Relaxed structures from a DFT study of these cases:
- an O vacancy with added H near the interface of amorphous HfO2 on amorphous In2O3
- an O vacancy near the interface of amorphous HfO2 on amorphous In2O3

They can include metastable forms and reference structures, such as a clean host or a free molecule. Learned potentials proposed many of the starting structures, and made any amorphous part.

A periodic cell (HHf40In52O157, charge +1), relaxed in r2SCAN:
250
Lattice="11 0 0 0 11 0 0 0 26.2338" pbc="T T T"
O 9.511 7.16 0.226
Hf 7.7 8.168 0.189
O 5.829 9.485 0.217
Hf 5.638 5.468 0.311
O 10.984 4.61 0.406
In 1.832 5.704 0.484
O 3.937 6.441 0.468
In 9.811 0.259 0.64
O 1.033 0.847 0.563
O 7.699 0.92 0.734
O 2.69 3.704 0.982
O 2.774 9.678 1.094
In 5.693 0.357 1.376
In 0.733 2.936 1.418
In 4.306 8.291 1.354
O 3.741 1.29 1.575
O 6.517 7.174 1.591
O 8.665 9.38 1.608
O 9.871 2.03 1.897
In 10.736 8.319 1.852
In 7.88 2.893 2.034
O 1.514 7.199 2.021
O 5.582 4.599 2.09
In 2.094 0.154 2.441
O 6.068 2.015 2.636
In 4.178 3.072 2.684
O 0.946 4.717 2.943
O 0.195 10.147 3.023
O 8.162 4.709 3.18
O 5.591 10.14 3.159
O 1.307 1.946 3.294
O 4.298 7.415 3.335
In 7.491 9.232 3.277
In 6.269 6.049 3.455
In 10.107 5.357 3.613
In 2.346 6.394 3.731
O 9.983 7.458 3.678
In 10.238 1.472 3.942
O 8.212 2.008 4.064
O 3.48 4.507 4.147
O 7.078 7.651 4.459
O 2.676 10.535 4.456
In 6.318 0.942 4.568
O 4.326 1.994 4.635
In 1.574 3.567 4.66
In 4.242 9.01 4.775
O 10.388 3.445 4.927
O 7.902 10.448 4.901
In 0.785 9.57 5
O 2.236 8.01 5.178
In 8.114 3.739 5.294
O 6.293 5.071 5.395
O 1.299 5.551 5.6
In 8.874 7.571 5.557
O 10.706 0.454 5.677
O 9.187 5.551 5.728
In 4.746 3.687 5.825
In 3.233 0.819 6.1
O 5.11 10.626 6.064
O 6.68 2.443 6.205
O 1.881 2.522 6.436
O 10.341 8.851 6.448
O 4.58 7.857 6.598
In 8.989 10.551 6.639
In 10.756 4.806 6.893
In 2.622 6.72 6.904
In 5.955 6.291 7.193
O 7.567 7.87 7.172
O 4.085 5.143 7.261
In 0.339 1.559 7.502
O 4.242 2.271 7.492
O 1.861 10.803 7.51
O 9.847 3.092 7.761
In 5.748 9.305 7.759
In 6.1 1.431 7.92
O 7.413 10.762 8.071
O 1.414 4.844 8.254
O 10.13 0.07 8.403
O 1.516 7.59 8.418
In 2.978 3.574 8.524
In 0.369 9.295 8.489
O 7.188 5.099 8.615
O 9.816 5.876 8.673
O 4.712 10.843 8.908
In 8.164 7.183 9.092
O 5.929 7.634 9.081
O 1.557 2.041 9.353
In 2.689 0.193 9.46
In 9.028 3.963 9.483
In 0.659 6.093 9.658
O 9.582 8.771 9.655
O 6.492 2.224 9.819
In 8.636 10.765 9.965
O 3.993 4.189 10.211
In 6.022 4.313 10.155
O 1.342 9.896 10.361
O 9.33 1.793 10.661
In 5.498 0.586 10.789
O 6.7 9.89 10.854
In 0.361 2.408 11.024
O 10.656 4.4 10.951
In 5.693 7.953 11.135
O 7.952 7.276 11.22
O 3.595 7.421 11.244
O 3.523 0.797 11.32
O 7.904 4.215 11.31
O 0.572 7.095 11.432
O 5.815 5.829 11.684
In 9.735 8.26 11.751
In 2.028 8.628 11.856
In 3.803 5.458 11.987
O 1.99 4.449 12.081
O 8.947 10.266 12.117
In 7.963 2.374 12.251
O 6.422 1.07 12.579
In 0.184 5.474 12.808
In 7.666 5.814 12.756
O 1.061 1.806 12.899
In 3.244 2.054 12.896
H 1.959 4.133 13.026
O 4.474 3.651 13.157
O 5.819 8.55 13.204
O 0.181 9.034 13.233
In 7.071 10.175 13.211
O 9.543 6.699 13.374
O 3.115 9.056 13.573
In 10.161 10.817 13.697
O 9.34 1.797 13.82
O 7.182 3.511 14.026
O 4.053 6.07 14.204
O 1.226 4.111 14.375
O 0.962 6.579 14.48
O 3.653 0.974 14.602
O 6.823 5.995 14.636
Hf 0.149 2.535 14.773
Hf 5.386 4.357 14.814
Hf 4.508 8.097 14.763
O 8.908 9.345 14.811
In 2.224 10.412 14.824
Hf 10.534 7.89 15.027
O 6.987 0.391 15.128
O 0.492 0.474 15.179
Hf 7.923 2.313 15.518
O 9.665 3.717 15.545
Hf 2.406 5.557 15.533
O 1.111 8.847 15.772
O 3.519 3.885 15.881
O 6.158 8.428 15.859
O 3.839 9.767 16.101
Hf 4.922 0.667 16.193
O 5.887 2.668 16.185
O 9.329 6.58 16.245
O 3.306 7.217 16.332
O 9.214 1.011 16.444
Hf 7.192 6.896 16.461
O 0.9 2.409 16.637
Hf 8.159 10.227 16.583
O 5.684 5.43 16.723
Hf 9.415 4.767 17.248
O 10.154 9.8 17.203
O 1.67 5.094 17.337
O 8.023 3.293 17.386
Hf 2.299 8.584 17.41
O 6.228 10.726 17.429
Hf 0.064 0.702 17.516
O 3.683 1.252 17.61
Hf 2.562 3.153 17.657
O 7.982 8.45 17.713
O 1.651 10.483 17.86
Hf 6.247 4.056 17.995
O 0.659 7.535 18.108
O 7.693 5.663 18.217
O 4.392 3.523 18.524
O 10.588 4.482 18.772
O 8.345 10.575 18.817
Hf 10 8.639 18.867
O 1.49 1.699 18.987
O 10.052 1.615 19.053
Hf 6.533 9.742 19.131
O 3.223 9.092 19.201
O 5.864 7.87 19.317
Hf 2.946 0.208 19.391
Hf 1.185 5.865 19.354
O 3.119 6.331 19.511
O 2.12 3.942 19.609
O 9.031 7.243 19.914
O 4.978 10.818 19.89
Hf 0.225 2.971 20.14
O 6.14 4.512 20.055
Hf 7.15 6.443 20.205
O 10.481 9.984 20.244
Hf 8.896 0.672 20.448
Hf 4.095 3.717 20.511
Hf 4.026 7.69 20.488
O 7.182 1.865 20.608
O 0.464 7.503 20.585
O 3.665 1.765 20.777
O 7.155 10.279 21.07
O 0.284 4.965 21.154
O 1.93 10.79 21.194
O 8.431 5.172 21.282
O 9.566 2.542 21.354
O 5.479 6.685 21.466
Hf 5.62 0.833 21.562
Hf 0.849 9.148 21.728
Hf 7.446 3.543 21.849
Hf 9.887 6.575 21.832
O 1.083 2.518 21.981
O 3.187 4.765 21.952
O 7.788 7.628 21.991
O 2.77 8.102 21.996
O 5.359 2.91 22.149
O 9.297 0.172 22.386
O 10.005 8.572 22.618
O 4.236 10.965 22.714
Hf 2.453 1.105 22.82
Hf 8.036 9.597 22.877
Hf 1.308 4.484 23.002
O 6.448 4.836 23.184
O 0.67 6.515 23.152
Hf 10.21 1.831 23.303
Hf 6.455 6.857 23.36
O 6.763 0.38 23.51
O 8.194 2.828 23.531
Hf 4.429 4.435 23.6
O 6.14 8.885 23.606
O 0.789 0.639 23.804
O 2.977 2.862 23.797
O 1.161 9.085 23.792
O 9.241 6.315 23.872
O 4.531 6.482 23.897
O 10.745 3.71 23.993
Hf 2.614 7.353 23.97
O 2.487 5.264 24.491
Hf 5.012 10.339 24.526
Hf 10.467 7.917 24.662
O 8.57 9.042 24.777
O 3.115 0.463 24.85
O 3.519 8.943 24.891
O 9.341 1.175 25.036
Hf 7.407 1.816 25.111
In 9.393 4.814 25.342
O 6.896 6.584 25.368
O 4.976 3.897 25.477
O 5.462 1.156 25.578
O 1.276 7.409 25.572
Hf 1.772 10.114 25.558
In 3.523 2.272 25.867
O 7.788 3.686 26.2
O 10.86 9.516 26.205

A periodic cell (HHf40In52O157, charge +3), relaxed in r2SCAN:
250
Lattice="11 0 0 0 11 0 0 0 26.2338" pbc="T T T"
O 9.518 7.171 0.245
Hf 7.7 8.162 0.191
Hf 5.709 5.418 0.323
O 5.813 9.468 0.269
O 10.975 4.612 0.436
In 1.848 5.685 0.449
O 3.979 6.377 0.476
In 9.794 0.261 0.642
O 1.019 0.858 0.584
O 7.688 0.941 0.749
O 2.687 3.694 1.001
O 2.747 9.684 1.106
In 4.239 8.258 1.279
In 5.685 0.347 1.394
In 0.727 2.928 1.418
O 3.739 1.286 1.595
O 6.586 7.124 1.607
O 8.664 9.392 1.621
In 10.747 8.307 1.835
O 9.865 2.027 1.924
In 7.871 2.877 2.041
O 1.536 7.187 2.004
O 5.597 4.573 2.122
In 2.084 0.158 2.446
O 6.067 2 2.671
In 4.177 3.065 2.69
O 0.946 4.719 2.975
O 0.201 10.132 3.04
O 8.17 4.686 3.211
O 5.61 10.17 3.227
O 1.304 1.945 3.318
O 4.304 7.431 3.309
In 7.486 9.211 3.27
In 6.266 6.05 3.456
In 10.106 5.354 3.612
In 2.358 6.383 3.711
O 10.004 7.457 3.693
In 10.244 1.47 3.956
O 8.217 1.985 4.097
O 3.483 4.506 4.16
O 7.077 7.644 4.474
O 2.675 10.528 4.479
In 6.325 0.925 4.577
O 4.315 1.992 4.656
In 1.575 3.566 4.675
In 4.255 9.016 4.755
O 7.915 10.408 4.917
O 10.39 3.437 4.967
In 0.785 9.542 4.988
O 2.247 7.995 5.165
In 8.109 3.736 5.288
O 6.291 5.072 5.408
O 1.307 5.543 5.628
In 8.878 7.566 5.553
O 10.715 0.447 5.691
O 9.184 5.547 5.745
In 4.748 3.683 5.827
In 3.226 0.818 6.105
O 5.115 10.637 6.094
O 6.673 2.442 6.217
O 1.874 2.522 6.459
O 10.351 8.843 6.45
O 4.589 7.862 6.585
In 9.002 10.543 6.637
In 10.755 4.792 6.897
In 2.629 6.723 6.89
In 5.956 6.29 7.192
O 7.581 7.864 7.177
O 4.082 5.145 7.26
In 0.338 1.548 7.514
O 4.232 2.269 7.501
O 1.865 10.805 7.531
O 9.856 3.082 7.792
In 5.758 9.3 7.762
In 6.078 1.407 7.91
O 7.421 10.765 8.049
O 1.393 4.818 8.281
O 10.13 0.054 8.407
O 1.505 7.57 8.401
In 2.97 3.57 8.52
In 0.377 9.285 8.497
O 7.181 5.084 8.609
O 9.813 5.86 8.682
O 4.71 10.831 8.906
In 8.167 7.17 9.09
O 5.92 7.616 9.061
O 1.546 2.03 9.363
In 2.697 0.193 9.473
In 9.022 3.958 9.49
O 9.595 8.753 9.65
In 0.657 6.084 9.666
O 6.488 2.198 9.802
In 8.639 10.743 9.962
In 6.012 4.29 10.148
O 3.989 4.18 10.198
O 1.36 9.881 10.357
O 9.342 1.783 10.653
O 6.738 9.868 10.748
In 5.522 0.545 10.792
In 0.362 2.428 11.026
O 10.627 4.394 10.967
In 5.706 7.946 11.12
O 7.953 7.251 11.203
O 3.597 7.426 11.228
O 3.551 0.818 11.3
O 7.885 4.188 11.285
O 0.568 7.089 11.425
O 5.817 5.822 11.657
In 9.723 8.242 11.758
In 2.025 8.614 11.872
O 1.978 4.476 12.032
In 3.808 5.465 11.988
O 8.951 10.257 12.095
In 7.971 2.361 12.253
O 6.469 1.014 12.559
In 0.186 5.482 12.828
In 7.657 5.787 12.752
O 1.074 1.807 12.867
In 3.253 2.051 12.897
H 1.958 4.136 12.968
O 4.475 3.653 13.132
O 5.81 8.581 13.157
O 0.173 9.02 13.22
In 7.116 10.15 13.287
O 9.528 6.683 13.357
O 3.114 9.075 13.566
In 10.182 10.823 13.666
O 9.357 1.798 13.798
O 7.191 3.515 13.994
O 4.041 6.079 14.181
O 1.23 4.116 14.333
O 0.936 6.586 14.495
O 3.661 0.984 14.596
O 6.802 5.998 14.617
Hf 0.153 2.546 14.77
Hf 5.377 4.362 14.811
Hf 4.508 8.111 14.754
O 8.887 9.372 14.765
In 2.24 10.424 14.85
Hf 10.533 7.916 15.047
O 6.988 0.406 15.127
O 0.496 0.482 15.145
Hf 7.929 2.328 15.515
O 9.669 3.724 15.531
Hf 2.403 5.567 15.531
O 6.188 8.454 15.8
O 1.124 8.854 15.763
O 3.515 3.896 15.863
O 3.865 9.775 16.092
Hf 4.927 0.675 16.201
O 5.892 2.685 16.165
O 9.314 6.591 16.226
O 3.308 7.231 16.313
O 9.215 1.019 16.437
Hf 7.189 6.906 16.45
O 0.899 2.405 16.626
Hf 8.154 10.233 16.582
O 5.681 5.44 16.709
Hf 9.413 4.779 17.243
O 10.149 9.783 17.161
O 1.662 5.098 17.326
O 8.022 3.306 17.374
Hf 2.288 8.576 17.424
O 6.246 10.752 17.438
Hf 0.058 0.706 17.516
O 3.682 1.261 17.606
Hf 2.558 3.16 17.661
O 7.965 8.454 17.694
O 1.65 10.487 17.841
Hf 6.245 4.07 17.991
O 0.641 7.542 18.098
O 7.691 5.675 18.207
O 4.388 3.538 18.515
O 10.581 4.487 18.767
O 8.372 10.546 18.826
Hf 9.979 8.66 18.866
O 1.486 1.707 18.978
O 10.048 1.617 19.055
Hf 6.535 9.75 19.14
O 3.216 9.107 19.198
O 5.859 7.884 19.313
Hf 2.942 0.216 19.39
Hf 1.172 5.873 19.354
O 3.102 6.357 19.487
O 2.116 3.952 19.607
O 9.017 7.265 19.915
O 4.976 10.824 19.891
O 6.139 4.518 20.049
Hf 0.218 2.977 20.142
Hf 7.144 6.451 20.204
O 10.493 9.997 20.241
Hf 8.896 0.677 20.459
Hf 4.095 3.725 20.509
Hf 4.019 7.7 20.48
O 7.183 1.871 20.616
O 0.455 7.508 20.582
O 3.667 1.771 20.774
O 7.155 10.29 21.078
O 0.275 4.968 21.155
O 1.931 10.801 21.198
O 8.425 5.183 21.282
O 9.563 2.547 21.363
O 5.473 6.693 21.456
Hf 5.614 0.846 21.559
Hf 0.846 9.154 21.722
Hf 9.882 6.584 21.834
Hf 7.445 3.554 21.855
O 1.077 2.521 21.985
O 3.183 4.768 21.952
O 7.783 7.634 22.004
O 2.767 8.118 21.991
O 5.358 2.921 22.149
O 9.299 0.178 22.396
O 10.004 8.578 22.62
O 4.238 10.976 22.727
Hf 2.446 1.112 22.824
Hf 8.038 9.6 22.887
Hf 1.305 4.488 22.997
O 0.68 6.525 23.145
O 6.44 4.848 23.19
Hf 10.209 1.839 23.312
Hf 6.43 6.87 23.354
O 6.764 0.397 23.531
O 8.194 2.855 23.55
Hf 4.423 4.441 23.602
O 6.143 8.899 23.629
O 0.788 0.648 23.825
O 2.977 2.866 23.802
O 1.161 9.095 23.795
O 9.261 6.316 23.887
O 4.508 6.494 23.875
O 10.754 3.714 24.009
Hf 2.605 7.361 23.959
O 2.481 5.266 24.498
Hf 5.005 10.348 24.531
Hf 10.467 7.919 24.663
O 8.579 9.051 24.789
O 3.112 0.468 24.861
O 3.515 8.938 24.924
O 9.33 1.195 25.052
Hf 7.393 1.82 25.106
In 9.396 4.805 25.345
O 6.885 6.6 25.362
O 4.983 3.882 25.478
Hf 1.758 10.127 25.55
O 5.456 1.144 25.604
O 1.275 7.41 25.576
In 3.525 2.274 25.87
O 7.753 3.731 26.231
O 10.859 9.525 26.221

A periodic cell (HHf40In52O157, charge +3), relaxed in r2SCAN:
250
Lattice="11 0 0 0 11 0 0 0 26.2338" pbc="T T T"
O 7.751 3.721 0.007
O 9.516 7.147 0.24
Hf 7.698 8.145 0.198
Hf 5.717 5.397 0.332
O 5.812 9.447 0.275
O 10.981 4.597 0.439
In 1.853 5.671 0.457
O 3.986 6.358 0.482
O 1.017 0.834 0.593
In 9.794 0.245 0.652
O 7.686 0.925 0.757
O 2.69 3.675 1.004
O 2.752 9.664 1.113
In 4.243 8.236 1.299
In 5.688 0.324 1.41
In 0.729 2.912 1.426
O 3.742 1.266 1.606
O 6.593 7.096 1.61
O 8.663 9.372 1.625
In 10.75 8.287 1.842
O 9.865 2.011 1.933
O 1.546 7.173 2.009
In 7.871 2.861 2.057
O 5.606 4.549 2.129
In 2.089 0.137 2.458
O 6.074 1.974 2.686
In 4.187 3.042 2.701
O 0.954 4.702 2.97
O 0.206 10.109 3.042
O 8.175 4.666 3.217
O 5.614 10.149 3.242
O 1.307 1.925 3.318
O 4.314 7.412 3.324
In 7.493 9.195 3.282
In 6.286 6.021 3.465
In 10.112 5.334 3.614
In 2.369 6.365 3.718
O 10.005 7.438 3.691
In 10.248 1.456 3.967
O 8.22 1.97 4.116
O 3.496 4.482 4.161
O 7.084 7.623 4.479
O 2.679 10.515 4.492
In 6.332 0.905 4.608
O 4.332 1.968 4.67
In 1.588 3.549 4.67
In 4.263 8.998 4.779
O 7.921 10.392 4.927
O 10.402 3.425 4.959
In 0.791 9.524 4.992
O 2.259 7.983 5.174
In 8.122 3.712 5.315
O 6.31 5.048 5.42
O 1.32 5.536 5.607
In 8.883 7.55 5.562
O 10.72 0.428 5.697
O 9.194 5.531 5.735
In 4.768 3.659 5.837
In 3.235 0.8 6.124
O 5.111 10.609 6.122
O 6.689 2.414 6.257
O 1.885 2.507 6.451
O 10.36 8.825 6.453
O 4.594 7.852 6.617
In 9.003 10.521 6.65
In 10.774 4.789 6.881
In 2.635 6.705 6.897
O 4.093 5.133 7.239
In 5.964 6.281 7.205
O 7.582 7.856 7.183
In 0.344 1.536 7.513
O 4.242 2.249 7.514
O 1.88 10.805 7.564
O 9.862 3.077 7.761
In 5.743 9.296 7.815
In 6.084 1.405 7.978
O 7.423 10.75 8.067
O 1.415 4.833 8.252
O 10.134 0.039 8.408
O 1.538 7.577 8.415
In 2.983 3.574 8.508
In 0.414 9.293 8.502
O 7.202 5.08 8.613
O 9.832 5.868 8.639
O 4.719 10.837 8.981
In 8.189 7.167 9.087
O 5.941 7.604 9.097
O 1.556 2.053 9.328
In 2.708 0.235 9.518
In 9.037 3.959 9.457
O 9.639 8.722 9.648
In 0.665 6.083 9.655
O 6.495 2.18 9.873
In 8.645 10.735 9.964
O 4.047 4.231 10.129
In 6.056 4.298 10.183
O 1.39 9.884 10.376
O 9.412 1.804 10.643
O 6.742 9.873 10.788
In 5.495 0.551 10.908
O 10.598 4.489 10.932
In 0.443 2.586 10.996
O 7.99 7.247 11.213
In 5.745 7.903 11.17
O 3.522 0.959 11.344
O 7.926 4.18 11.263
O 3.637 7.376 11.318
O 0.687 7.037 11.45
O 5.836 5.786 11.738
In 9.803 8.185 11.736
O 2.006 4.132 11.896
In 2.075 8.612 11.872
In 3.759 5.367 11.954
O 9.027 10.232 12.049
In 8.026 2.35 12.216
O 6.57 0.985 12.606
In 7.776 5.756 12.731
O 0.857 1.66 12.841
In 3.016 2.33 12.825
In 0.415 5.362 12.817
O 4.552 3.664 13.137
O 5.826 8.621 13.178
O 0.195 9.022 13.185
O 9.668 6.609 13.32
In 7.239 10.118 13.302
In 10.421 10.978 13.367
O 3.115 9.199 13.552
O 9.316 1.79 13.838
O 7.275 3.578 13.962
O 4.051 6.074 14.204
O 1.279 4.053 14.38
O 0.995 6.567 14.52
O 6.892 6.059 14.582
O 3.486 1.306 14.666
Hf 5.521 4.438 14.709
Hf 4.494 8.161 14.713
Hf 0.115 2.553 14.815
O 8.849 9.331 14.758
In 2.241 10.543 14.855
Hf 10.518 7.934 14.971
O 6.968 0.421 15.157
O 0.433 0.482 15.162
H 3.389 2.905 15.308
Hf 7.927 2.324 15.502
Hf 2.424 5.582 15.513
O 9.662 3.741 15.56
O 1.105 8.886 15.707
O 3.503 3.753 15.812
O 6.121 8.452 15.834
O 3.917 9.89 15.98
O 5.894 2.741 16.096
Hf 4.938 0.704 16.184
O 9.323 6.613 16.224
O 3.272 7.294 16.284
Hf 7.185 6.939 16.429
O 9.188 1.046 16.487
O 5.651 5.457 16.631
Hf 8.166 10.248 16.555
O 0.883 2.4 16.663
Hf 9.384 4.807 17.25
O 10.151 9.785 17.159
O 1.795 5.08 17.35
O 7.991 3.329 17.37
Hf 2.193 8.579 17.389
Hf 0.028 0.696 17.522
O 6.243 10.798 17.457
O 3.714 1.279 17.64
O 7.946 8.476 17.683
Hf 2.496 3.106 17.78
O 1.679 10.525 17.773
Hf 6.208 4.102 17.944
O 0.62 7.521 18.096
O 7.642 5.702 18.182
O 4.347 3.609 18.494
O 10.608 4.494 18.734
O 8.393 10.517 18.841
Hf 9.941 8.665 18.861
O 1.466 1.683 19.013
O 10.032 1.622 19.074
Hf 6.541 9.738 19.121
O 3.147 9.074 19.169
O 5.849 7.877 19.299
Hf 2.943 0.183 19.388
Hf 1.181 5.869 19.373
O 3.115 6.308 19.559
O 2.089 3.926 19.661
O 8.998 7.259 19.907
O 4.947 10.734 19.922
O 6.133 4.51 20.028
Hf 0.182 2.979 20.17
Hf 7.124 6.443 20.207
O 10.514 9.986 20.225
Hf 8.88 0.67 20.468
Hf 4.11 3.738 20.513
Hf 4.016 7.716 20.471
O 7.171 1.856 20.619
O 0.452 7.485 20.587
O 3.705 1.765 20.72
O 7.154 10.28 21.072
O 0.251 4.956 21.16
O 1.94 10.793 21.203
O 8.414 5.172 21.271
O 9.539 2.55 21.382
O 5.461 6.696 21.453
Hf 5.6 0.828 21.55
Hf 0.848 9.14 21.718
Hf 9.869 6.575 21.836
Hf 7.438 3.541 21.861
O 1.061 2.503 21.994
O 3.175 4.738 21.968
O 7.777 7.62 22.008
O 2.767 8.117 21.991
O 5.35 2.914 22.149
O 9.298 0.166 22.395
O 10.001 8.568 22.614
O 4.229 10.987 22.74
Hf 2.428 1.099 22.844
Hf 8.028 9.592 22.89
Hf 1.297 4.478 23.01
O 0.68 6.513 23.145
O 6.432 4.842 23.182
Hf 10.194 1.83 23.328
Hf 6.417 6.863 23.358
O 6.761 0.383 23.535
O 8.179 2.842 23.559
Hf 4.418 4.423 23.612
O 6.131 8.891 23.623
O 0.775 0.639 23.84
O 2.968 2.849 23.815
O 1.155 9.086 23.794
O 9.263 6.302 23.885
O 4.499 6.479 23.873
O 10.744 3.703 24.017
Hf 2.601 7.35 23.958
O 2.475 5.253 24.506
Hf 4.998 10.337 24.537
Hf 10.464 7.909 24.662
O 8.572 9.031 24.787
O 3.102 0.45 24.875
O 3.513 8.925 24.921
O 9.321 1.18 25.061
Hf 7.384 1.809 25.119
In 9.394 4.808 25.364
O 6.88 6.586 25.36
O 4.989 3.861 25.482
O 5.452 1.125 25.615
O 1.275 7.402 25.578
Hf 1.756 10.102 25.565
In 3.524 2.255 25.882
O 10.851 9.505 26.224

A periodic cell (HHf40In52O157, charge +3), relaxed in r2SCAN:
250
Lattice="11 0 0 0 11 0 0 0 26.2338" pbc="T T T"
O 7.766 3.716 0.005
Hf 7.712 8.159 0.203
Hf 5.706 5.41 0.332
O 9.525 7.161 0.25
O 5.825 9.462 0.271
O 10.989 4.6 0.437
In 1.855 5.681 0.462
O 3.984 6.373 0.493
In 9.807 0.253 0.648
O 1.034 0.837 0.592
O 7.698 0.929 0.756
O 2.701 3.681 1.004
O 2.77 9.661 1.12
In 4.277 8.246 1.316
In 5.699 0.333 1.407
In 0.741 2.917 1.427
O 3.752 1.269 1.604
O 6.579 7.131 1.622
O 8.67 9.38 1.635
O 9.879 2.012 1.931
In 10.751 8.297 1.85
O 1.533 7.171 2.021
In 7.885 2.861 2.052
O 5.611 4.558 2.125
In 2.101 0.137 2.459
O 6.082 1.983 2.684
In 4.194 3.045 2.699
O 0.957 4.694 2.966
O 0.212 10.118 3.051
O 8.183 4.666 3.212
O 5.618 10.148 3.237
O 1.318 1.922 3.32
O 4.314 7.41 3.335
In 7.494 9.188 3.288
In 6.293 6.021 3.466
In 10.12 5.337 3.611
In 2.371 6.366 3.721
O 9.999 7.441 3.695
In 10.259 1.446 3.963
O 8.23 1.961 4.107
O 3.5 4.48 4.161
O 7.082 7.62 4.49
O 2.686 10.512 4.494
In 6.337 0.904 4.601
O 4.337 1.963 4.667
In 1.593 3.545 4.67
In 4.264 8.994 4.784
O 7.916 10.385 4.938
O 10.407 3.418 4.957
In 0.796 9.525 5.002
O 2.26 7.982 5.182
In 8.13 3.704 5.308
O 6.317 5.038 5.414
O 1.315 5.535 5.596
In 8.887 7.546 5.567
O 10.719 0.423 5.702
O 9.196 5.526 5.73
In 4.774 3.653 5.834
In 3.238 0.797 6.124
O 5.118 10.609 6.126
O 6.698 2.404 6.251
O 1.887 2.503 6.454
O 10.361 8.822 6.46
O 4.597 7.847 6.619
In 9.002 10.515 6.659
In 10.77 4.776 6.873
In 2.634 6.692 6.897
O 4.101 5.128 7.233
In 5.971 6.277 7.192
O 7.587 7.848 7.187
In 0.345 1.528 7.515
O 4.25 2.242 7.509
O 1.883 10.797 7.562
O 9.857 3.065 7.752
In 5.744 9.292 7.808
In 6.09 1.39 7.965
O 7.427 10.735 8.09
O 1.428 4.832 8.223
O 10.135 0.032 8.416
O 1.533 7.569 8.409
In 2.978 3.554 8.502
In 0.408 9.283 8.505
O 7.209 5.085 8.6
O 9.829 5.853 8.643
O 4.723 10.833 8.982
In 8.184 7.153 9.097
O 5.949 7.615 9.099
O 1.548 2.038 9.328
In 2.709 0.224 9.52
In 9.059 3.933 9.467
In 0.669 6.064 9.633
O 9.623 8.722 9.66
O 6.514 2.18 9.852
In 8.651 10.733 9.984
O 4.053 4.212 10.111
In 6.06 4.291 10.152
O 1.397 9.863 10.368
O 9.415 1.794 10.649
In 5.473 0.594 10.901
O 10.643 4.428 10.9
O 6.707 9.89 10.854
In 0.473 2.515 11.039
O 7.977 7.247 11.232
In 5.701 7.904 11.157
O 3.503 0.986 11.339
O 7.926 4.186 11.262
O 3.606 7.332 11.266
O 0.643 7.02 11.426
O 5.819 5.789 11.689
In 9.783 8.159 11.744
In 2.059 8.567 11.848
O 2.035 4.094 11.918
In 3.767 5.331 11.946
O 9.01 10.219 12.074
In 8.028 2.358 12.209
O 6.551 1.023 12.604
In 7.688 5.756 12.741
In 0.442 5.322 12.766
O 0.899 1.637 12.905
In 3.053 2.303 12.921
O 4.593 3.645 13.124
O 5.827 8.555 13.188
O 0.181 8.971 13.188
In 7.164 10.114 13.229
O 9.642 6.469 13.345
O 3.12 9.077 13.539
In 10.261 10.84 13.593
O 9.325 1.81 13.84
O 7.259 3.562 14
O 4.059 6.055 14.192
O 1.229 4.04 14.381
O 1.028 6.559 14.426
O 3.584 1.074 14.565
O 6.853 6.017 14.629
Hf 4.494 8.09 14.735
Hf 0.15 2.478 14.763
Hf 5.399 4.385 14.793
H 9.448 4.619 14.809
O 8.929 9.362 14.768
In 2.241 10.444 14.788
Hf 10.566 7.842 14.952
O 6.984 0.385 15.127
O 0.493 0.453 15.198
O 9.654 3.91 15.443
Hf 7.847 2.264 15.471
Hf 2.423 5.538 15.53
O 1.081 8.843 15.731
O 6.133 8.43 15.835
O 3.536 3.882 15.868
O 5.878 2.675 16.146
O 3.836 9.792 16.05
Hf 4.88 0.674 16.159
O 9.34 6.568 16.226
O 3.291 7.234 16.305
O 9.225 1.089 16.423
Hf 7.18 6.924 16.45
Hf 8.187 10.252 16.58
O 0.824 2.462 16.651
O 5.698 5.448 16.731
O 10.152 9.855 17.226
O 8.04 3.341 17.306
O 1.684 5.101 17.344
Hf 9.374 4.848 17.371
Hf 2.271 8.6 17.383
O 6.223 10.753 17.406
Hf 0.056 0.727 17.539
O 3.67 1.26 17.59
Hf 2.554 3.157 17.661
O 7.999 8.47 17.671
O 1.653 10.501 17.838
Hf 6.243 4.062 17.99
O 0.66 7.544 18.111
O 7.704 5.684 18.241
O 4.392 3.529 18.511
O 10.587 4.516 18.82
O 8.336 10.599 18.815
Hf 10.007 8.656 18.874
O 1.488 1.709 18.982
O 10.045 1.64 19.074
Hf 6.525 9.768 19.116
O 3.216 9.094 19.167
O 5.879 7.886 19.306
Hf 2.941 0.21 19.389
Hf 1.212 5.88 19.374
O 3.144 6.322 19.542
O 2.122 3.945 19.611
O 9.015 7.28 19.919
O 4.968 10.815 19.896
O 6.136 4.532 20.043
Hf 0.231 2.978 20.168
Hf 7.138 6.47 20.242
O 10.484 10 20.25
Hf 8.891 0.68 20.462
Hf 4.099 3.732 20.51
Hf 4.03 7.722 20.48
O 7.182 1.879 20.617
O 0.46 7.511 20.588
O 3.677 1.773 20.769
O 7.153 10.287 21.076
O 0.299 4.97 21.175
O 1.937 10.797 21.195
O 8.44 5.177 21.274
O 9.566 2.55 21.38
O 5.473 6.724 21.474
Hf 5.615 0.846 21.562
Hf 0.85 9.157 21.735
Hf 9.891 6.581 21.843
Hf 7.455 3.553 21.865
O 1.087 2.517 21.995
O 3.187 4.755 21.966
O 7.791 7.621 22.02
O 2.771 8.122 21.992
O 5.363 2.923 22.153
O 9.295 0.177 22.401
O 10.008 8.575 22.627
O 4.242 10.976 22.732
Hf 2.452 1.107 22.835
Hf 8.038 9.602 22.889
Hf 1.313 4.484 23.016
O 6.447 4.855 23.18
O 0.686 6.525 23.158
Hf 10.21 1.833 23.322
Hf 6.434 6.873 23.38
O 6.766 0.396 23.533
O 8.194 2.854 23.561
Hf 4.432 4.432 23.608
O 6.146 8.9 23.63
O 0.789 0.64 23.819
O 2.984 2.857 23.815
O 1.167 9.091 23.802
O 9.27 6.308 23.893
O 4.516 6.485 23.891
O 10.758 3.705 24.017
Hf 2.613 7.357 23.964
O 2.489 5.263 24.51
Hf 5.009 10.345 24.538
Hf 10.474 7.913 24.67
O 8.579 9.04 24.793
O 3.114 0.456 24.87
O 3.526 8.932 24.921
O 9.335 1.187 25.058
Hf 7.398 1.816 25.118
In 9.404 4.8 25.356
O 6.894 6.59 25.379
O 4.998 3.873 25.481
O 5.462 1.137 25.614
O 1.289 7.413 25.586
Hf 1.773 10.104 25.572
In 3.534 2.262 25.88
O 10.864 9.513 26.23
